Relaxed structures from a DFT study of a free-standing (110) film of 8 cation layers cut from monoclinic (P21/c) Hf0.5Zr0.5O2; Hf and Zr in alternate planes, in-plane lattice relaxed, with areas as cut, bare

They can include metastable forms, forms that only their symmetry keeps from distorting, and reference structures, such as a clean host or a free molecule. Many lattices were held, and may come from another functional. Learned potentials proposed many of the starting structures, and made any amorphous part.

A film (8 Hf, 32 O and 8 Zr atoms), relaxed in r2SCAN+rVV10 with the lattice free:
48
Lattice="5.3651 -0.0064 0 -0.8409 7.144 0 0 0 26.9" pbc="T T F"
O 0.535 1.935 7.013
O 3.371 1.982 6.978
O 2.335 6.087 7.164
Zr 4.7 3.602 7.344
O -0.409 5.678 7.265
Hf 4.635 0.284 7.494
Zr 2.019 2.116 8.576
O 0.941 3.871 8.568
Hf 1.19 5.89 8.747
O 3.619 3.548 8.959
O 0.745 0.404 9.052
O 3.442 0.49 9.161
O 2.356 5.471 10.519
O -0.331 5.405 10.586
O 2.102 2.468 10.7
Zr 4.675 -0.005 10.844
Hf 3.749 3.769 11.018
O 4.799 2.041 11.142
O 1 0.262 12.108
Zr 1.125 5.641 12.278
Hf 1.089 2.272 12.447
O 2.846 6.909 12.585
O 2.532 3.937 12.738
O -0.154 3.985 12.716
O 2.354 1.804 14.146
O 5.039 1.762 14.167
O 1.228 5.984 14.338
Zr 3.794 3.5 14.449
Hf 3.757 0.12 14.622
O 3.918 5.522 14.789
O 0.11 3.741 15.754
Zr 1.132 1.995 15.876
Hf 0.214 5.771 16.062
O 2.804 3.301 16.212
O 5.217 0.342 16.303
O 2.532 0.269 16.366
O 1.446 5.254 17.734
O 4.15 5.347 17.845
O 1.307 2.209 17.948
Zr 2.862 7.021 18.141
O 3.971 1.919 18.295
Hf 2.864 3.649 18.32
Zr 0.262 5.478 19.438
Hf 0.179 2.18 19.527
O 5.343 0.135 19.652
O 1.767 6.78 19.753
O 1.521 3.754 19.922
O 4.335 3.815 19.883
